Relaxed surfaces of Hf4AlC2 (Cmcm)

Miller indices refer to the conventional cell with roughly a = 3.4 Å, b = 11.3 Å, c = 11.8 Å. A slab's termination, or an adsorbate's site, needn't be the most stable one. Unless it was free, the lattice is the bulk crystal's, which may come from another functional.

A (130) slab (10 Al, 20 C and 40 Hf atoms), relaxed in r2SCAN:
70
Lattice="7.5617 0 0 0 11.7825 0 0 0 26.6707" pbc="T T F"
Al 7.363 8.837 7.311
Hf 2.565 8.837 7.815
Hf 5.248 7.067 7.885
Hf 5.248 10.607 7.885
C 3.119 6.625 8.113
C 3.119 11.048 8.113
C 6.092 0.724 8.542
C 6.092 5.167 8.542
Hf 0.78 5.974 8.518
Hf 0.78 11.7 8.518
Al 1.68 2.946 8.781
Hf 3.911 1.254 8.906
Hf 3.911 4.637 8.906
Hf 6.559 2.946 8.952
Al 5.247 8.837 10.026
Hf 0.423 8.837 10.102
Hf 3.032 7.141 10.34
Hf 3.032 10.532 10.34
C 0.792 6.584 10.605
C 0.792 11.09 10.605
Hf 6.088 5.908 10.868
Hf 6.088 11.766 10.868
C 3.864 0.721 11.07
C 3.864 5.171 11.07
Hf 1.69 1.281 11.31
Hf 1.69 4.61 11.31
Hf 4.317 2.946 11.479
Al 7.018 2.946 11.68
Al 2.928 8.837 12.532
Hf 0.74 7.123 12.771
Hf 5.651 8.837 12.76
Hf 0.74 10.551 12.771
C 6.137 6.6 13.125
C 6.137 11.074 13.125
Hf 3.864 0 13.335
Hf 3.864 5.891 13.335
C 1.591 0.709 13.546
C 1.591 5.183 13.546
Hf 6.987 1.232 13.899
Hf 2.077 2.946 13.911
Hf 6.987 4.66 13.899
Al 4.799 2.946 14.139
Al 0.71 8.837 14.991
Hf 3.411 8.837 15.192
Hf 6.037 7.172 15.361
Hf 6.037 10.502 15.361
C 3.863 6.612 15.6
C 3.863 11.062 15.6
Hf 1.639 0.016 15.803
Hf 1.639 5.875 15.803
C 6.936 0.693 16.065
C 6.936 5.198 16.065
Hf 4.695 1.25 16.331
Hf 4.695 4.641 16.331
Al 2.48 2.946 16.645
Hf 7.304 2.946 16.569
Hf 1.168 8.837 17.718
Hf 3.817 7.145 17.765
Hf 3.817 10.528 17.765
Al 6.047 8.837 17.89
C 1.636 6.615 18.129
C 1.636 11.059 18.129
Hf 6.947 0.082 18.153
Hf 6.947 5.809 18.153
C 4.608 0.734 18.557
C 4.608 5.157 18.557
Hf 2.48 1.176 18.786
Hf 2.48 4.715 18.786
Hf 5.163 2.946 18.856
Al 0.364 2.946 19.359

A (023) slab (16 Al, 32 C and 64 Hf atoms), relaxed in r2SCAN:
112
Lattice="6.7386 0 0 1.6847 20.5804 0 0 0 27.8806" pbc="T T F"
Hf 3.371 2.02 7.924
Hf 6.737 2.087 7.922
Hf 1.684 17.312 7.883
Hf 3.253 20.077 7.994
Hf 6.856 20.076 7.993
Hf 3.369 6.255 8.448
Hf 6.739 6.248 8.451
C 1.683 7.598 8.779
C 5.055 7.6 8.78
Al 1.703 3.969 8.971
Al 5.035 3.97 8.973
Al 1.682 14.483 9.025
C 3.274 18.103 9.038
C 6.834 18.103 9.039
C 3.37 0.301 9.212
Al 5.058 14.468 9.153
C 6.739 0.391 9.307
Hf 3.37 9.175 9.362
Hf 6.738 9.174 9.362
C 1.686 10.755 9.458
C 5.053 10.754 9.454
Hf 3.37 12.289 9.692
Hf 6.739 12.288 9.689
Hf 5.055 18.836 10.129
Hf 1.685 19.008 10.384
Hf 3.329 16.238 10.456
Hf 6.78 16.241 10.462
Hf 1.69 1.242 10.732
Hf 5.049 1.243 10.732
Hf 1.683 6.745 10.994
Hf 5.056 6.745 10.996
Hf 3.369 4.139 11.208
Hf 6.739 4.142 11.201
Hf 1.691 10.728 11.699
Hf 5.048 10.726 11.698
C 3.367 12.196 11.978
C 6.741 12.189 11.96
C 3.369 2.083 12.175
C 6.739 2.084 12.173
Al 3.369 8.529 12.254
Al 6.739 8.54 12.261
Hf 1.678 13.841 12.289
Hf 5.061 13.816 12.303
C 1.683 4.993 12.47
C 5.056 4.993 12.47
Al 3.463 19.123 12.476
Al 6.645 19.115 12.475
C 3.369 15.479 12.628
C 6.738 15.488 12.632
Hf 5.043 16.915 12.987
Hf 1.695 16.973 12.994
Hf 1.679 2.936 13.403
Hf 5.06 2.937 13.404
Hf 6.736 0.28 13.639
Hf 3.372 0.347 13.699
Hf 3.369 5.848 13.941
Hf 6.739 5.853 13.94
Hf 3.372 11.421 14.242
Hf 6.736 11.354 14.181
Hf 1.69 8.765 14.477
Hf 5.048 8.764 14.477
Hf 3.359 15.308 14.887
Hf 6.75 15.366 14.894
C 5.054 16.794 15.249
C 1.685 16.802 15.253
C 1.687 6.708 15.41
C 5.052 6.708 15.411
Al 1.591 13.158 15.405
Al 5.147 13.167 15.405
Al 3.369 3.161 15.619
Al 6.738 3.172 15.627
Hf 3.376 18.441 15.592
Hf 6.731 18.465 15.578
C 3.369 9.617 15.707
C 6.739 9.618 15.705
C 1.687 20.085 15.902
C 5.051 20.092 15.921
Hf 1.678 0.973 16.182
Hf 5.06 0.975 16.182
Hf 3.369 7.559 16.68
Hf 6.739 7.562 16.672
Hf 1.686 4.956 16.886
Hf 5.052 4.956 16.885
Hf 1.68 10.458 17.148
Hf 5.059 10.458 17.149
Hf 1.725 16.043 17.425
Hf 5.012 16.04 17.418
Hf 3.369 13.273 17.497
Hf 6.738 13.446 17.751
Hf 1.684 19.993 18.189
Hf 5.054 19.994 18.191
C 1.683 0.946 18.423
C 5.054 0.947 18.427
Hf 3.37 2.527 18.519
Hf 6.738 2.526 18.518
C 3.369 11.31 18.573
C 6.738 11.399 18.668
Al 6.735 17.813 18.728
C 1.78 14.179 18.842
C 4.958 14.178 18.842
Al 1.666 7.732 18.909
Al 5.072 7.731 18.908
Al 3.372 17.799 18.856
C 1.686 4.103 19.102
C 5.052 4.101 19.101
Hf 6.739 5.446 19.432
Hf 3.369 5.453 19.43
Hf 1.801 12.204 19.887
Hf 4.937 12.205 19.888
Hf 3.371 9.614 19.959
Hf 6.737 9.681 19.957
Hf 3.37 14.969 19.997

A (011) slab (6 Al, 12 C and 24 Hf atoms), relaxed in r2SCAN with the first 18 atoms held:
42
Lattice="3.3693 0 0 0 16.2903 0 0 0 27.3786" pbc="T T F"
Hf 0 14.419 11.462
Hf 1.685 8.727 11.568
Hf 1.685 0.748 11.742
Al 0 6.488 11.686
C 0 10.089 12.208
Hf 0 3.507 12.83
Hf 1.685 11.652 12.83
C 0 13.215 13.451
Hf 1.685 6.267 13.917
Al 0 0.526 13.973
Hf 1.685 14.578 14.091
Hf 0 8.886 14.198
C 1.685 4.056 14.42
C 0 6.842 15.308
Hf 1.685 2.012 15.53
Hf 0 12.611 15.636
Hf 0 4.632 15.81
Al 1.685 10.372 15.754
Al 1.685 2.511 7.438
Hf 0 4.917 7.532
C 1.685 6.187 8.134
Hf 0 7.645 8.985
Hf 1.685 15.936 9.046
C 1.685 9.193 9.384
Al 1.685 12.952 9.695
Hf 0 2.357 9.779
Hf 0 10.638 9.938
Hf 1.685 4.958 10.148
C 0 0.143 10.324
C 1.685 2.956 11.222
C 1.685 13.995 16.319
Hf 0 15.56 16.764
Hf 1.685 7.389 16.873
C 1.685 0.752 17.556
Hf 0 10.203 17.917
Hf 0 2.035 18.122
Al 1.685 4.407 18.081
Hf 1.685 12.78 18.272
C 0 8.027 18.495
C 1.685 10.711 19.171
Hf 0 6.124 19.51
Hf 1.685 8.65 19.869
